Relaxed structures: K2CdSiTe4

Shear strain was applied to K2CdSiTe4 between [110] and [001]. The strain is the decrease of the right angle between them, in hundredths of a radian. Indices refer to the conventional cell of the ordered crystal (I-42m). Only the atoms relaxed in the strained cells.

K2CdSiTe4 (I-42m), relaxed in WC (GPAW):
{"group": "I-42m", "cell": {"a": 8.456, "c": 7.111}, "sites": [["Cd", "2a", 0, 0, 0], ["K", "4c", 0, 0.5, 0], ["Si", "2b", 0, 0, 0.5], ["Te", "8i", 0.1687, 0.1687, 0.7192]]}

K2CdSiTe4 (I-42m), +1.2% shear strain between [110] and [001], relaxed in r2SCAN (our DFT code):
{"group": "Cm", "cell": {"a": 7.234, "b": 12.207, "c": 7.057, "beta": 120.14}, "sites": [["Cd", "2a", 0.0005, 0, 0.001], ["K", "4b", 0.2507, 0.2513, 0.5013], ["Si", "2a", 0.4995, 0, 0.9989], ["Te", "2a", 0.1212, 0, 0.6703], ["Te", "2a", 0.4457, 0, 0.3289], ["Te", "4b", 0.2159, 0.3354, 0.9992]]}

K2CdSiTe4 (I-42m), +1.2% shear strain between [110] and [001], relaxed in PBEsol (our DFT code):
{"group": "Cm", "cell": {"a": 7.119, "b": 11.974, "c": 6.929, "beta": 120.22}, "sites": [["Cd", "2a", 0.0001, 0, 0.0003], ["K", "4b", 0.2507, 0.2515, 0.5014], ["Si", "2a", 0.4996, 0, 0.9992], ["Te", "2a", 0.1158, 0, 0.6627], ["Te", "2a", 0.4465, 0, 0.3362], ["Te", "4b", 0.2182, 0.3316, 0.9994]]}

K2CdSiTe4 (I-42m), +1.2% shear strain between [110] and [001], relaxed in WC (GPAW):
{"group": "Cm", "cell": {"a": 7.11, "b": 11.959, "c": 6.92, "beta": 120.23}, "sites": [["Cd", "2a", 0.0001, 0, 0.0002], ["K", "4b", 0.2507, 0.2515, 0.5014], ["Si", "2a", 0.4996, 0, 0.9993], ["Te", "2a", 0.115, 0, 0.6621], ["Te", "2a", 0.4461, 0, 0.3368], ["Te", "4b", 0.2188, 0.3313, 0.9995]]}

K2CdSiTe4 (I-42m), +2.4% shear strain between [110] and [001], relaxed in r2SCAN (our DFT code):
{"group": "Cm", "cell": {"a": 7.234, "b": 12.207, "c": 7.02, "beta": 119.63}, "sites": [["Cd", "2a", 0.0008, 0, 0.0019], ["K", "4b", 0.2516, 0.2526, 0.5026], ["Si", "2a", 0.4989, 0, 0.9979], ["Te", "2a", 0.1233, 0, 0.6698], ["Te", "2a", 0.443, 0, 0.3284], ["Te", "4b", 0.2154, 0.3354, 0.9984]]}

K2CdSiTe4 (I-42m), +2.4% shear strain between [110] and [001], relaxed in PBEsol (our DFT code):
{"group": "Cm", "cell": {"a": 7.119, "b": 11.974, "c": 6.892, "beta": 119.71}, "sites": [["Cd", "2a", 0.0002, 0, 0.0007], ["K", "4b", 0.2516, 0.2529, 0.5027], ["Si", "2a", 0.4992, 0, 0.9984], ["Te", "2a", 0.1185, 0, 0.6622], ["Te", "2a", 0.4432, 0, 0.3356], ["Te", "4b", 0.2179, 0.3317, 0.9988]]}

K2CdSiTe4 (I-42m), +2.4% shear strain between [110] and [001], relaxed in WC (GPAW):
{"group": "Cm", "cell": {"a": 7.111, "b": 11.959, "c": 6.883, "beta": 119.71}, "sites": [["Cd", "2a", 0.0002, 0, 0.0006], ["K", "4b", 0.2516, 0.253, 0.5026], ["Si", "2a", 0.4992, 0, 0.9985], ["Te", "2a", 0.1176, 0, 0.6616], ["Te", "2a", 0.4428, 0, 0.3363], ["Te", "4b", 0.2185, 0.3313, 0.9989]]}

K2CdSiTe4 (I-42m), +3.6% shear strain between [110] and [001], relaxed in r2SCAN (our DFT code):
{"group": "Cm", "cell": {"a": 7.235, "b": 12.207, "c": 6.983, "beta": 119.12}, "sites": [["Cd", "2a", 0.0011, 0, 0.0029], ["K", "4b", 0.2526, 0.2539, 0.5038], ["Si", "2a", 0.4983, 0, 0.9968], ["Te", "2a", 0.1253, 0, 0.6695], ["Te", "2a", 0.4402, 0, 0.328], ["Te", "4b", 0.2149, 0.3354, 0.9976]]}

K2CdSiTe4 (I-42m), +3.6% shear strain between [110] and [001], relaxed in PBEsol (our DFT code):
{"group": "Cm", "cell": {"a": 7.12, "b": 11.974, "c": 6.855, "beta": 119.2}, "sites": [["Cd", "2a", 0.0003, 0, 0.0012], ["K", "4b", 0.2526, 0.2543, 0.5039], ["Si", "2a", 0.4987, 0, 0.9976], ["Te", "2a", 0.121, 0, 0.6618], ["Te", "2a", 0.4399, 0, 0.3351], ["Te", "4b", 0.2174, 0.3317, 0.9982]]}

K2CdSiTe4 (I-42m), +3.6% shear strain between [110] and [001], relaxed in WC (GPAW):
{"group": "Cm", "cell": {"a": 7.112, "b": 11.959, "c": 6.847, "beta": 119.2}, "sites": [["Cd", "2a", 0.0002, 0, 0.001], ["K", "4b", 0.2526, 0.2544, 0.5039], ["Si", "2a", 0.4988, 0, 0.9977], ["Te", "2a", 0.1202, 0, 0.6611], ["Te", "2a", 0.4395, 0, 0.3358], ["Te", "4b", 0.2181, 0.3313, 0.9983]]}
